Relaxed point defects in RuCa15O16 (Im-3m)

Each is one defect in a periodic cell, named by the atoms that it adds and removes. Nearby atoms may have rearranged, and its site needn't be the most stable one. Unless it was free, the lattice is the bulk crystal's, which may come from another functional.

One O vacancy (Ca30O31Ru2, charge +2, atomic moments summing to 2.1 μB), loosely relaxed in r2SCAN:
63
Lattice="0 0 -9.5052 0 9.5052 0 9.5052 0 0" pbc="T T T"
O 0.038 0.001 -7.331
Ca 7.138 0.002 -7.172
O 2.373 2.363 -7.155
O 0.009 4.753 -7.167
O 2.372 7.145 -7.156
Ca 2.373 0.001 -7.055
O 4.713 0.001 -7.138
Ca 0.003 2.363 -7.121
Ca 4.761 2.408 -7.093
O 7.149 2.374 -7.142
Ca 2.419 4.754 -7.08
O 4.754 4.753 -7.065
Ca 7.095 4.754 -7.096
Ca 0.002 7.144 -7.121
Ca 4.761 7.098 -7.093
O 7.148 7.134 -7.143
O 2.353 0 -4.754
Ca 4.776 0.001 -4.753
O 7.142 0 -4.754
Ca 9.483 0.003 -4.754
O 0.007 2.364 -4.756
Ca 2.418 2.422 -4.754
O 4.752 2.448 -4.754
Ca 7.092 2.408 -4.753
O 2.437 4.753 -4.755
Ru 4.756 4.753 -4.754
O 7.064 4.753 -4.755
Ca 9.494 4.756 -4.753
O 0.008 7.147 -4.755
Ca 2.419 7.084 -4.754
O 4.754 7.059 -4.754
Ca 7.093 7.098 -4.753
Ca 2.372 0.002 -2.453
O 4.712 0 -2.368
Ca 0.002 2.362 -2.39
O 2.373 2.363 -2.352
Ca 4.76 2.407 -2.415
O 7.148 2.375 -2.364
Ca 2.418 4.754 -2.429
O 4.753 4.753 -2.444
Ca 7.094 4.755 -2.415
Ca 0.002 7.143 -2.389
O 2.372 7.145 -2.352
Ca 4.76 7.098 -2.415
O 7.148 7.135 -2.364
Ca 7.138 0.002 -2.337
O 0.008 4.753 -2.339
O 0.036 0 -2.18
Ru 0.126 0.001 -0.003
Ca 4.812 0.002 0
O 6.992 0.001 -0.002
O 0.052 2.018 -0.003
Ca 7.115 2.332 -0.001
O 4.718 2.374 -0.002
Ca 2.401 2.455 0
Ca 9.484 4.75 0
O 2.338 4.753 -0.002
Ca 4.782 4.754 -0.002
O 7.162 4.753 -0.002
Ca 2.4 7.049 -0.001
O 4.717 7.134 -0.001
Ca 7.115 7.175 -0.001
O 0.051 7.493 -0.003

One O vacancy (Ca30O31Ru2, charge +1, atomic moments summing to 1.3 μB), relaxed in r2SCAN:
63
Lattice="0 0 -9.5052 0 9.5052 0 9.5052 0 0" pbc="T T T"
O 0.035 0.001 -7.319
Ca 7.148 0 -7.181
Ca 2.363 0.001 -7.089
O 4.72 0.001 -7.132
Ca 0.007 2.365 -7.143
O 2.381 2.369 -7.139
Ca 4.76 2.408 -7.099
O 7.143 2.372 -7.135
O 0.005 4.754 -7.147
Ca 2.416 4.753 -7.089
O 4.755 4.754 -7.06
Ca 7.097 4.753 -7.101
Ca 0.006 7.143 -7.142
O 2.38 7.138 -7.14
Ca 4.76 7.101 -7.1
O 7.142 7.134 -7.135
O 2.355 0.002 -4.754
Ca 4.771 0.001 -4.755
O 7.142 0.001 -4.753
Ca 9.491 0 -4.755
O 0.005 2.361 -4.754
Ca 2.415 2.419 -4.755
O 4.754 2.448 -4.753
Ca 7.097 2.407 -4.755
O 2.441 4.754 -4.754
Ru 4.756 4.754 -4.753
O 7.063 4.754 -4.753
Ca 9.498 4.753 -4.756
O 0.006 7.144 -4.754
Ca 2.416 7.09 -4.755
O 4.755 7.06 -4.753
Ca 7.097 7.101 -4.754
Ca 2.362 0.001 -2.418
O 4.719 0.001 -2.378
Ca 0.006 2.365 -2.364
O 2.38 2.369 -2.37
Ca 4.759 2.407 -2.406
O 7.142 2.373 -2.374
O 0.005 4.754 -2.364
Ca 2.415 4.754 -2.418
O 4.755 4.754 -2.448
Ca 7.096 4.753 -2.407
Ca 0.006 7.142 -2.366
O 2.38 7.138 -2.371
Ca 4.76 7.1 -2.407
O 7.142 7.134 -2.374
Ca 7.149 0.001 -2.325
O 0.034 0.001 -2.19
Ru 0.156 0 -0.003
Ca 4.796 0.001 -0.002
O 6.982 0.001 -0.001
O 0.035 2.186 -0.002
Ca 7.149 2.326 -0.002
Ca 2.363 2.42 -0.002
O 4.72 2.376 -0.001
O 2.356 4.755 -0.001
Ca 4.772 4.753 -0.001
O 7.143 4.753 -0.001
Ca 9.492 4.759 -0.003
Ca 2.362 7.091 -0.003
O 4.719 7.131 -0.001
Ca 7.148 7.182 -0.002
O 0.033 7.315 -0.002

One Ca vacancy (Ca29O32Ru2, charge -2), loosely relaxed in r2SCAN:
63
Lattice="0 0 -9.5052 0 9.5052 0 9.5052 0 0" pbc="T T T"
O 0.002 4.756 -7.273
O 0.002 0.003 -7.221
Ca 2.332 0.002 -7.151
O 4.754 0.004 -7.138
Ca 7.175 0.002 -7.149
O 2.375 2.378 -7.133
Ca 4.75 2.429 -7.085
O 7.126 2.378 -7.132
Ca 9.502 2.413 -7.098
Ca 2.348 4.755 -7.05
O 4.753 4.758 -7.08
O 2.375 7.132 -7.132
Ca 4.751 7.087 -7.084
O 7.126 7.131 -7.131
Ca 9.503 7.1 -7.101
Ca 7.16 4.754 -7.047
O 2.397 0.006 -4.757
Ca 4.751 0.005 -4.754
O 7.105 0.005 -4.756
Ca 9.503 0.004 -4.757
O 0.001 2.242 -4.756
O 4.753 2.435 -4.757
Ca 2.347 2.468 -4.756
Ca 7.158 2.467 -4.754
O 2.572 4.758 -4.759
Ru 4.753 4.757 -4.756
O 6.933 4.758 -4.756
Ca 7.16 7.049 -4.754
Ca 2.347 7.05 -4.755
O 4.753 7.08 -4.756
O 0.001 7.272 -4.758
Ca 2.347 4.754 -2.469
Ca 7.159 4.753 -2.468
Ca 2.33 0.002 -2.364
O 4.75 0.003 -2.37
Ca 7.172 0.001 -2.362
O 2.374 2.379 -2.379
Ca 4.751 2.428 -2.428
O 7.126 2.377 -2.378
Ca 9.502 2.414 -2.413
O 4.752 4.757 -2.434
O 2.376 7.132 -2.378
Ca 4.752 7.085 -2.428
O 7.128 7.13 -2.376
Ca 9.504 7.104 -2.415
O 9.504 0.005 -2.293
O 0 4.759 -2.239
Ru 0.001 0.003 -0.004
O 2.318 0.005 -0.004
Ca 4.753 0.001 -0.001
O 7.188 0.003 -0.003
O 0.001 2.293 -0.003
Ca 2.332 2.363 -0.003
O 4.753 2.37 -0.004
Ca 7.174 2.362 -0.002
O 2.394 4.758 -0.006
Ca 4.749 4.753 -0.005
O 7.104 4.756 -0.004
Ca 9.502 4.757 -0.003
O 4.754 7.138 -0.003
O 0.001 7.219 -0.005
Ca 2.334 7.152 -0.002
Ca 7.175 7.15 -0.001

One Ca vacancy (Ca29O32Ru2, charge -1, atomic moments summing to 1 μB), loosely relaxed in r2SCAN:
63
Lattice="0 0 -9.5052 0 9.5052 0 9.5052 0 0" pbc="T T T"
O 0 4.756 -7.273
O -0.001 0.003 -7.219
Ca 2.328 0.005 -7.155
Ca 7.175 0.004 -7.154
O 4.752 0.003 -7.135
Ca 0 2.398 -7.108
O 2.379 2.388 -7.134
Ca 4.752 2.405 -7.086
O 7.125 2.387 -7.132
Ca 2.315 4.755 -7.068
Ca 7.191 4.754 -7.065
Ca 0.001 7.113 -7.109
O 2.38 7.125 -7.131
Ca 4.753 7.11 -7.09
O 7.126 7.124 -7.13
O 4.752 4.758 -6.964
Ca 0.002 0.008 -4.757
O 2.405 0.004 -4.756
Ca 4.755 0.004 -4.755
O 7.104 0.002 -4.755
O 9.504 2.249 -4.755
Ca 2.334 2.442 -4.76
Ca 7.168 2.441 -4.758
O 4.752 2.474 -4.754
O 2.705 4.756 -4.757
Ru 4.75 4.756 -4.756
O 6.795 4.756 -4.755
O 4.752 7.038 -4.757
Ca 2.334 7.071 -4.755
Ca 7.169 7.069 -4.753
O -0.001 7.271 -4.757
O 4.751 4.753 -2.547
Ca 2.326 0.006 -2.358
O 4.749 0.001 -2.376
Ca 7.174 0.004 -2.355
Ca -0.001 2.399 -2.403
O 2.379 2.39 -2.384
Ca 4.753 2.4 -2.421
O 7.126 2.388 -2.382
Ca 2.313 4.76 -2.448
Ca 7.189 4.758 -2.444
Ca 0.001 7.114 -2.404
O 2.381 7.128 -2.381
Ca 4.754 7.105 -2.424
O 7.126 7.126 -2.38
O 9.503 0.004 -2.293
O 9.504 4.757 -2.246
Ru -0.001 0.002 -0.003
O 2.319 0.004 -0.004
Ca 4.752 0.004 -0.003
O 7.185 0.002 -0.003
Ca 7.175 2.35 -0.004
O 9.504 2.295 -0.003
Ca 2.326 2.351 -0.005
O 4.751 2.388 -0.001
Ca 0.001 4.757 -0.007
O 2.414 4.756 -0.005
Ca 4.754 4.756 -0.004
O 7.093 4.755 -0.003
O 4.752 7.125 -0.003
O -0.001 7.217 -0.004
Ca 2.327 7.16 -0.004
Ca 7.177 7.159 -0.003

One Ru vacancy (Ca30O32Ru, charge -2), loosely relaxed in r2SCAN:
63
Lattice="0 0 -9.5052 0 9.5052 0 9.5052 0 0" pbc="T T T"
Ca 2.32 0 -7.193
Ca 7.19 0.001 -7.187
Ca 0.001 2.319 -7.188
Ca 0 7.189 -7.192
O 4.755 0.001 -7.094
O 2.382 2.382 -7.128
Ca 4.753 2.394 -7.115
O 7.124 2.382 -7.128
O 0.001 4.754 -7.094
Ca 2.393 4.752 -7.114
O 4.753 4.753 -7.052
Ca 7.113 4.753 -7.114
O 2.382 7.124 -7.126
Ca 4.753 7.113 -7.115
O 7.124 7.124 -7.125
O 0.002 0.001 -7.005
Ca 0.002 0 -4.759
O 2.415 0.001 -4.758
Ca 4.755 0.001 -4.752
O 7.095 0.001 -4.753
O 0.001 2.411 -4.753
Ca 2.393 2.394 -4.757
Ca 7.114 2.394 -4.756
O 4.753 2.457 -4.755
Ca 0 4.751 -4.753
O 2.455 4.753 -4.756
Ru 4.752 4.753 -4.755
O 7.049 4.754 -4.755
O 4.754 7.049 -4.755
O 0.001 7.092 -4.757
Ca 2.393 7.113 -4.754
Ca 7.113 7.112 -4.753
O -0.001 0.001 -2.512
O 4.754 4.753 -2.46
O 4.751 0 -2.412
O 2.384 2.382 -2.385
Ca 4.756 2.393 -2.395
O 7.127 2.383 -2.385
O 0.002 4.753 -2.413
Ca 2.394 4.753 -2.397
Ca 7.114 4.754 -2.396
O 2.385 7.125 -2.383
Ca 4.757 7.113 -2.396
O 7.128 7.126 -2.382
Ca 2.317 0.001 -2.324
Ca 7.185 0.002 -2.318
Ca 0.002 2.319 -2.319
Ca 0.004 7.188 -2.322
O 2.509 0.003 -0.006
Ca 4.756 0 -0.001
Ca 2.319 2.32 -0.005
Ca 7.188 2.316 -0.004
O 4.753 2.413 -0.002
O 0.002 2.506 -0.001
Ca 0.001 4.753 -0.001
O 2.414 4.756 -0.003
Ca 4.754 4.753 -0.004
O 7.094 4.751 -0.003
O 0 7 -0.004
O 4.753 7.094 -0.003
Ca 2.319 7.19 -0.002
Ca 7.187 7.185 0
O 7.003 9.503 0

One interstitial O atom (Ca30O33Ru2, charge -2), loosely relaxed in r2SCAN:
65
Lattice="0 0 -9.5052 0 9.5052 0 9.5052 0 0" pbc="T T T"
Ca 7.145 2.293 -9.504
Ca 2.428 2.423 -9.5
O 4.753 2.444 -9.497
O 2.443 4.751 -9.5
Ru 0.252 0.246 -9.031
O 8.517 8.51 -8.662
Ca 9.481 7.134 -7.216
Ca 7.137 9.479 -7.221
Ca 2.382 0.026 -7.132
Ca 0.027 2.378 -7.131
O 2.428 2.426 -7.094
Ca 4.766 2.404 -7.102
O 7.132 2.37 -7.121
Ca 7.098 4.737 -7.102
O 9.504 4.737 -7.096
Ca 2.406 4.764 -7.103
O 7.028 7.022 -7.052
O 2.375 7.13 -7.123
Ca 4.743 7.094 -7.102
O 4.74 9.5 -7.096
O 4.747 4.743 -7.041
O 0.143 0.138 -6.924
Ca 2.413 2.41 -4.751
Ca 7.115 2.382 -4.755
Ca 9.497 4.752 -4.751
Ca 2.385 7.111 -4.757
Ca 7.096 7.092 -4.759
O 9.501 7.103 -4.769
Ca 4.756 9.495 -4.752
O 7.106 9.498 -4.767
O 2.403 0.004 -4.735
O 0.007 2.399 -4.733
O 4.764 2.448 -4.746
Ru 4.751 4.749 -4.747
O 7.047 4.733 -4.745
O 2.449 4.761 -4.748
O 4.736 7.043 -4.744
Ca 9.498 9.496 -4.713
O 4.75 4.748 -2.456
Ca 2.321 0.011 -2.361
Ca 0.012 2.315 -2.358
O 2.397 2.396 -2.393
Ca 4.764 2.387 -2.392
O 7.138 2.383 -2.393
Ca 7.11 4.738 -2.402
O 9.499 4.683 -2.444
Ca 2.39 4.762 -2.395
O 2.385 7.136 -2.395
Ca 4.741 7.107 -2.399
O 7.112 7.109 -2.391
O 4.689 9.495 -2.444
O 9.501 9.495 -2.392
Ca 9.5 7.137 -2.328
Ca 7.14 9.498 -2.323
O 6.698 0.144 -0.169
O 0.139 6.691 -0.174
O 2.363 0.145 -0.016
O 0.149 2.358 -0.013
Ca 9.494 4.608 -0.014
O 7.098 4.704 -0.004
Ca 4.76 4.759 0
Ca 2.293 7.144 0
O 4.708 7.095 -0.002
Ca 7.139 7.129 -0.034
Ca 4.617 9.488 -0.013

One interstitial O atom (Ca30O33Ru2, charge -1, atomic moments summing to 0.9 μB), loosely relaxed in r2SCAN:
65
Lattice="0 0 -9.5052 0 9.5052 0 9.5052 0 0" pbc="T T T"
O 2.302 0.076 -9.492
O 0.079 2.3 -9.491
Ca 2.429 2.425 -9.49
O 4.709 2.442 -9.495
O 2.446 4.706 -9.496
O 7.096 4.721 -9.503
Ca 4.754 4.75 -9.499
O 4.724 7.094 -9.503
Ru 0.253 0.252 -9.278
O 8.537 8.527 -8.954
Ca 9.483 7.157 -7.287
Ca 7.163 9.479 -7.286
Ca 2.391 0.015 -7.099
Ca 0.017 2.387 -7.099
O 2.405 2.404 -7.103
Ca 4.766 2.4 -7.087
O 7.142 2.374 -7.126
Ca 7.099 4.748 -7.08
O 9.502 4.735 -7.089
Ca 2.404 4.764 -7.087
O 2.377 7.141 -7.126
Ca 4.752 7.095 -7.08
O 7.073 7.07 -7.083
O 4.74 9.498 -7.089
O 0.121 0.118 -7.047
O 4.75 4.747 -7.039
Ca 7.11 2.381 -4.752
Ca 2.382 7.106 -4.751
O 7.134 9.502 -4.75
O 2.384 0.004 -4.73
O 0.008 2.381 -4.729
Ca 2.416 2.413 -4.741
O 4.761 2.446 -4.744
O 7.051 4.745 -4.745
O 2.448 4.758 -4.745
Ru 4.754 4.751 -4.747
Ca 9.497 4.774 -4.747
O 4.747 7.047 -4.745
O 0 7.131 -4.749
Ca 7.115 7.111 -4.75
Ca 4.777 9.494 -4.746
Ca 9.496 9.493 -4.731
O 4.751 4.747 -2.453
Ca -0.001 2.343 -2.367
O 2.384 2.381 -2.375
Ca 4.756 2.391 -2.401
O 7.132 2.388 -2.386
Ca 7.104 4.743 -2.418
O 9.499 4.7 -2.421
Ca 2.395 4.753 -2.402
O 2.392 7.129 -2.385
Ca 4.748 7.1 -2.417
O 7.121 7.117 -2.367
Ca 2.345 9.502 -2.367
O 4.702 9.495 -2.42
Ca 0.002 7.139 -2.262
Ca 7.141 9.504 -2.262
O 0.018 0.016 -2.233
O 6.669 0.228 -0.084
O 0.231 6.663 -0.084
Ca 7.068 2.371 -0.002
Ca 9.494 4.59 -0.004
Ca 2.374 7.065 0
Ca 7.077 7.072 -0.023
Ca 4.596 9.49 -0.001

One interstitial Ca atom (Ca31O32Ru2, charge +2), loosely relaxed in r2SCAN:
65
Lattice="0 0 -9.5052 0 9.5052 0 9.5052 0 0" pbc="T T T"
Ca 7.069 2.322 -9.494
O 4.751 2.375 -9.504
O 2.378 4.749 -9.504
Ca 4.729 4.725 -9.5
O 7.088 4.672 -9.497
Ca 9.486 4.688 -9.484
O 9.493 6.903 -9.492
Ca 2.329 7.066 -9.494
O 4.678 7.084 -9.496
Ca 4.691 9.482 -9.485
O 6.906 9.488 -9.492
Ca 8.726 8.721 -8.724
O 2.361 2.358 -7.171
O 7.193 7.188 -7.189
O 7.119 2.349 -7.118
Ca 9.495 2.323 -7.068
Ca 4.727 2.413 -7.087
Ca 2.417 4.724 -7.087
O 4.753 4.749 -7.052
Ca 7.085 4.719 -7.083
O 9.498 4.673 -7.087
O 2.354 7.115 -7.118
Ca 4.724 7.081 -7.082
Ca 2.329 9.491 -7.067
O 4.678 9.495 -7.088
Ca 6.938 0.054 -6.936
Ca 0.059 6.935 -6.937
O 9.495 9.489 -6.906
Ca 2.425 2.424 -4.776
O 4.759 2.446 -4.76
O 2.448 4.758 -4.761
Ru 4.755 4.752 -4.754
O 7.055 4.75 -4.751
O 4.753 7.05 -4.751
Ca 7.087 2.413 -4.727
O 9.503 2.376 -4.75
Ca 9.502 4.726 -4.728
Ca 2.416 7.085 -4.727
Ca 7.084 7.081 -4.722
O 9.498 7.085 -4.675
O 2.379 9.501 -4.749
Ca 4.729 9.497 -4.728
O 7.089 9.495 -4.675
Ca 9.485 9.482 -4.691
Ca 2.497 0.028 -2.497
Ca 0.029 2.495 -2.497
O 2.429 2.429 -2.432
Ca 4.774 2.424 -2.426
O 7.17 2.358 -2.361
Ca 7.087 4.724 -2.415
O 9.503 4.748 -2.378
Ca 2.426 4.773 -2.426
O 4.76 4.758 -2.449
Ca 4.727 7.085 -2.414
O 7.119 7.115 -2.352
O 2.36 7.168 -2.361
O 4.75 9.502 -2.378
O 0.018 0.015 -2.315
Ca 9.494 7.066 -2.326
Ca 7.069 9.491 -2.326
Ru 0.602 0.598 -0.601
Ca 6.94 6.933 -0.057
O 2.316 0.015 -0.017
O 0.018 2.312 -0.018
Ca 2.498 2.496 -0.031

One interstitial Ca atom (Ca31O32Ru2, charge +1, atomic moments summing to 0.9 μB), loosely relaxed in r2SCAN:
65
Lattice="0 0 -9.5052 0 9.5052 0 9.5052 0 0" pbc="T T T"
O 2.384 0.07 -9.479
Ca 7.109 2.316 -9.492
O 0.072 2.388 -9.467
O 4.767 2.386 -9.498
Ca 4.723 4.721 -9.495
O 7.084 4.676 -9.49
Ca 9.495 4.678 -9.48
O 2.389 4.766 -9.498
O 9.477 6.892 -9.474
Ca 2.32 7.108 -9.495
O 4.681 7.082 -9.491
Ca 4.681 9.493 -9.483
O 6.899 9.474 -9.477
Ca 8.781 8.774 -8.768
O 7.166 7.162 -7.164
Ca 2.321 0.001 -7.1
Ca 0.004 2.316 -7.099
O 7.12 2.343 -7.113
O 2.378 2.374 -7.136
Ca 4.731 2.407 -7.091
Ca 2.41 4.728 -7.091
Ca 7.086 4.712 -7.08
O 9.494 4.681 -7.073
O 2.348 7.117 -7.114
Ca 4.717 7.082 -7.081
O 4.686 9.492 -7.076
Ca 6.95 0.034 -6.954
O 4.751 4.748 -7.044
Ca 0.039 6.945 -6.955
O 9.48 9.475 -6.901
Ca 2.424 2.422 -4.769
O 4.765 2.448 -4.755
O 9.503 2.38 -4.755
O 2.45 4.763 -4.756
O 2.384 9.501 -4.756
Ca 7.096 2.401 -4.726
Ru 4.752 4.749 -4.748
O 7.051 4.742 -4.745
Ca 9.503 4.72 -4.727
O 4.747 7.046 -4.745
Ca 2.405 7.094 -4.727
Ca 7.081 7.076 -4.717
O 9.493 7.064 -4.69
Ca 4.722 9.499 -4.726
O 7.07 9.489 -4.69
Ca 9.481 9.477 -4.707
Ca 2.479 0.028 -2.48
Ca 0.033 2.482 -2.483
O 9.463 9.448 -2.452
O 2.445 2.444 -2.441
Ca 4.772 2.418 -2.412
O 7.165 2.359 -2.359
Ca 7.091 4.723 -2.404
Ca 2.422 4.771 -2.413
O 4.761 4.758 -2.446
O 9.501 4.75 -2.381
Ca 4.726 7.088 -2.404
O 2.364 7.16 -2.361
O 4.753 9.499 -2.381
O 7.106 7.102 -2.345
Ca 9.489 7.083 -2.327
Ca 7.087 9.483 -2.329
Ru 0.565 0.572 -0.687
Ca 2.456 2.456 -0.013
Ca 6.953 6.948 -0.035

One interstitial Ru atom (Ca30O32Ru3, charge +2, atomic moments summing to 1.8 μB), relaxed in r2SCAN:
65
Lattice="0 0 -9.5052 0 9.5052 0 9.5052 0 0" pbc="T T T"
O 4.788 2.37 -9.491
Ca 7.115 2.35 -9.485
Ca 2.499 2.5 -9.473
Ca 4.734 4.728 -9.487
O 7.093 4.677 -9.485
Ca 9.487 4.73 -9.485
O 2.376 4.788 -9.49
Ca 6.971 6.967 -9.502
Ca 2.355 7.115 -9.486
O 4.681 7.088 -9.486
Ca 4.733 9.482 -9.482
O 9.382 6.997 -9.389
O 6.999 9.379 -9.383
Ru 8.933 8.925 -8.927
O 2.348 2.343 -7.138
O 7.123 2.329 -7.119
Ca 4.735 2.396 -7.073
Ca 9.489 2.351 -7.116
Ca 2.399 4.729 -7.072
Ca 7.071 4.707 -7.069
O 9.486 4.678 -7.091
O 2.33 7.118 -7.12
Ca 4.71 7.066 -7.07
O 7.125 7.122 -7.124
Ca 2.355 9.484 -7.117
O 4.681 9.483 -7.088
O 4.733 4.729 -7.036
Ca 9.502 6.966 -6.97
O 9.382 9.386 -6.999
Ca 6.971 9.501 -6.971
Ca 2.4 2.398 -4.755
O 9.489 2.373 -4.788
O 2.375 9.486 -4.791
O 4.736 2.43 -4.738
Ca 7.071 2.394 -4.731
O 2.432 4.733 -4.737
Ru 4.736 4.733 -4.736
O 7.039 4.728 -4.731
Ca 9.488 4.73 -4.732
O 4.734 7.033 -4.732
Ca 2.399 7.068 -4.731
Ca 7.071 7.065 -4.709
O 9.487 7.089 -4.682
Ca 4.734 9.484 -4.729
O 7.093 9.482 -4.68
Ca 9.487 9.484 -4.733
O 0.083 0.081 -2.465
Ca 9.476 2.495 -2.498
Ca 2.499 9.472 -2.502
Ca 4.759 2.399 -2.402
O 4.737 4.734 -2.433
Ca 7.071 4.729 -2.397
Ca 2.4 4.754 -2.401
O 9.489 4.785 -2.374
Ca 4.734 7.069 -2.399
Ca 9.489 7.113 -2.354
O 4.788 9.488 -2.371
Ca 7.115 9.484 -2.353
O 2.346 2.343 -2.344
O 7.141 2.344 -2.345
O 2.348 7.136 -2.346
O 7.122 7.118 -2.331
Ru 0.531 0.529 -0.532
O 2.467 0.085 -0.086
O 0.083 2.463 -0.083

One interstitial Ru atom (Ca30O32Ru3, charge +1, atomic moments summing to 2.7 μB), loosely relaxed in r2SCAN:
65
Lattice="0 0 -9.5052 0 9.5052 0 9.5052 0 0" pbc="T T T"
O 4.741 2.417 -9.502
O 0.015 2.471 -9.496
O 7.093 4.743 -9.489
Ca 9.48 4.706 -9.484
O 2.372 4.766 -9.487
Ca 4.737 4.75 -9.491
O 9.449 6.924 -9.481
Ca 2.377 7.135 -9.471
O 4.71 7.102 -9.477
Ca 7.033 7.124 -9.486
Ru 9.41 8.676 -8.68
O 2.351 2.336 -7.136
O 7.117 2.342 -7.132
Ca 9.487 2.341 -7.104
Ca 4.733 2.38 -7.099
Ca 2.421 4.703 -7.079
Ca 7.062 4.709 -7.087
O 9.492 4.654 -7.071
O 2.358 7.062 -7.065
Ca 4.732 7.065 -7.068
O 7.152 7.087 -7.089
Ca 2.373 9.467 -7.138
O 4.709 9.474 -7.104
Ca 7.03 9.484 -7.125
O 4.74 4.723 -7.033
Ca 0.015 6.849 -6.852
O 9.447 9.478 -6.926
Ca 2.408 2.383 -4.764
O 4.735 2.439 -4.753
Ca 7.061 2.383 -4.761
O 9.487 2.372 -4.766
O 2.37 9.484 -4.768
Ca 4.736 9.488 -4.752
O 2.427 4.731 -4.734
Ru 4.74 4.735 -4.737
O 7.045 4.735 -4.736
Ca 9.485 4.707 -4.709
O 4.742 7.031 -4.725
Ca 2.422 7.076 -4.707
Ca 7.062 7.085 -4.711
O 9.493 7.068 -4.656
O 7.091 9.487 -4.745
Ca 9.479 9.482 -4.709
Ca 9.478 2.513 -2.515
O 0.016 9.494 -2.475
O 2.339 2.39 -2.393
Ca 4.74 2.407 -2.409
O 7.136 2.388 -2.389
Ca 2.408 4.762 -2.386
O 4.736 4.751 -2.442
Ca 7.062 4.76 -2.385
O 9.488 4.763 -2.375
Ca 4.734 7.097 -2.382
Ca 2.427 9.503 -2.416
O 4.742 9.5 -2.418
Ca 7.084 0.002 -2.35
O 2.352 7.133 -2.339
O 7.117 7.131 -2.344
Ca 9.487 7.101 -2.345
Ru 0.173 0.575 -0.577
O 2.447 0.082 -0.085
Ca 4.706 0.006 -0.008
O 6.931 0.036 -0.037
Ca 7.082 2.349 -0.004
Ca 2.426 2.412 -0.001

O in place of one Ca atom (Ca29O33Ru2, charge -2), loosely relaxed in r2SCAN:
64
Lattice="0 0 -9.5052 0 9.5052 0 9.5052 0 0" pbc="T T T"
O 0.073 4.741 -7.32
Ca 2.366 0.003 -7.157
O 0.037 9.502 -7.226
Ca 7.213 9.501 -7.172
O 4.79 -0.001 -7.136
Ca 0.052 2.412 -7.116
O 2.42 2.372 -7.142
Ca 4.798 2.436 -7.069
O 7.18 2.359 -7.132
Ca 2.363 4.756 -7.07
Ca 0.028 7.075 -7.081
O 2.408 7.139 -7.135
Ca 4.78 7.093 -7.11
O 7.145 7.135 -7.13
O 4.755 4.775 -7.044
Ca 7.266 4.747 -6.949
Ca 0.065 0.005 -4.757
Ca 4.762 0.027 -4.756
O 0.06 2.204 -4.757
Ca 7.293 2.336 -4.755
Ca 2.344 2.448 -4.757
O 4.674 2.39 -4.757
O 6.418 4.331 -4.762
O 2.526 4.759 -4.758
Ru 4.608 4.858 -4.756
O 8.056 5.072 -4.758
O 4.758 7.015 -4.756
Ca 2.335 7.07 -4.757
Ca 7.216 7.137 -4.756
O 0.067 7.337 -4.757
O 2.437 9.493 -4.756
O 7.135 9.5 -4.755
Ca 7.264 4.746 -2.567
O 4.754 4.777 -2.472
Ca 2.366 0.003 -2.356
O 4.789 0 -2.375
Ca 0.051 2.411 -2.399
O 2.419 2.372 -2.371
Ca 4.797 2.436 -2.443
O 7.179 2.36 -2.38
Ca 2.361 4.756 -2.446
Ca 0.027 7.074 -2.433
O 2.407 7.139 -2.378
Ca 4.778 7.095 -2.402
O 7.144 7.135 -2.381
O 0.036 9.501 -2.288
Ca 7.214 9.501 -2.339
O 0.071 4.74 -2.198
O 2.357 0.002 -0.003
Ca 4.79 0.011 -0.002
O 0.042 2.278 -0.005
Ca 2.378 2.369 -0.003
O 4.796 2.378 -0.004
Ca 7.212 2.379 -0.003
Ca 0.024 4.758 -0.006
O 2.452 4.757 -0.006
Ca 4.804 4.757 -0.004
O 7.143 4.751 -0.006
Ca 2.356 7.144 -0.004
O 4.783 7.141 -0.004
Ca 7.207 7.122 -0.003
O 0.029 7.222 -0.004
Ru 0.036 9.503 -0.004
O 7.224 9.502 -0.004

O in place of one Ca atom (Ca29O33Ru2, charge -4), loosely relaxed in r2SCAN:
64
Lattice="0 0 -9.5052 0 9.5052 0 9.5052 0 0" pbc="T T T"
O 0.011 2.224 -9.476
O 7.125 4.744 -9.484
Ca 0.018 4.796 -9.423
O 2.465 4.755 -9.441
O 0.014 0.031 -7.277
O 2.394 2.361 -7.151
O 7.142 2.354 -7.159
O 0.012 4.733 -7.231
O 2.425 7.137 -7.186
O 7.149 7.118 -7.166
O 4.773 9.495 -7.158
Ca 0.019 2.414 -7.093
Ca 4.766 2.416 -7.093
O 4.73 4.732 -7.123
Ca 7.19 4.744 -7.05
Ca 0.034 7.123 -7.114
Ca 4.781 7.064 -7.098
Ca 2.339 9.497 -7.14
Ca 7.199 9.486 -7.136
Ca 2.351 4.757 -7.022
O 0.202 7.529 -4.97
O 6.559 4.619 -4.91
O 7.127 0.039 -4.764
O 2.457 0.053 -4.759
O 0.018 2.274 -4.78
O 4.729 2.391 -4.781
Ca 2.35 2.487 -4.755
Ca 7.199 2.481 -4.766
Ru 4.569 4.691 -4.831
Ca 7.289 6.906 -4.758
Ca 2.361 7.047 -4.787
O 4.74 7.05 -4.791
Ca 4.784 9.483 -4.766
Ca 0.02 0.08 -4.715
O 2.378 4.767 -4.744
O 8.631 5.491 -3.961
Ca 7.252 4.75 -2.566
Ca 0.007 6.883 -2.605
Ca 2.378 4.724 -2.466
O 4.747 4.72 -2.46
Ca 4.779 7.052 -2.463
O 2.431 2.321 -2.379
Ca 0.035 2.407 -2.399
Ca 4.778 2.404 -2.448
O 7.147 2.35 -2.391
O 2.419 7.112 -2.401
Ca 2.339 9.471 -2.379
O 4.765 9.494 -2.383
Ca 7.207 9.478 -2.376
O 7.061 7.195 -2.318
O 0.022 9.485 -2.309
O 0.252 4.529 -1.955
O 7.2 0.002 0
Ca 2.332 2.377 -0.02
O 4.772 2.354 -0.016
Ca 7.199 2.362 -0.026
Ca 4.778 4.747 -0.023
Ca 2.342 7.13 -0.042
O 4.765 7.131 -0.015
Ca 7.201 7.139 -0.035
O 0.02 7.196 -0.028
Ru 0.015 9.49 -0.017
O 2.344 9.503 -0.008
Ca 4.771 9.493 -0.021
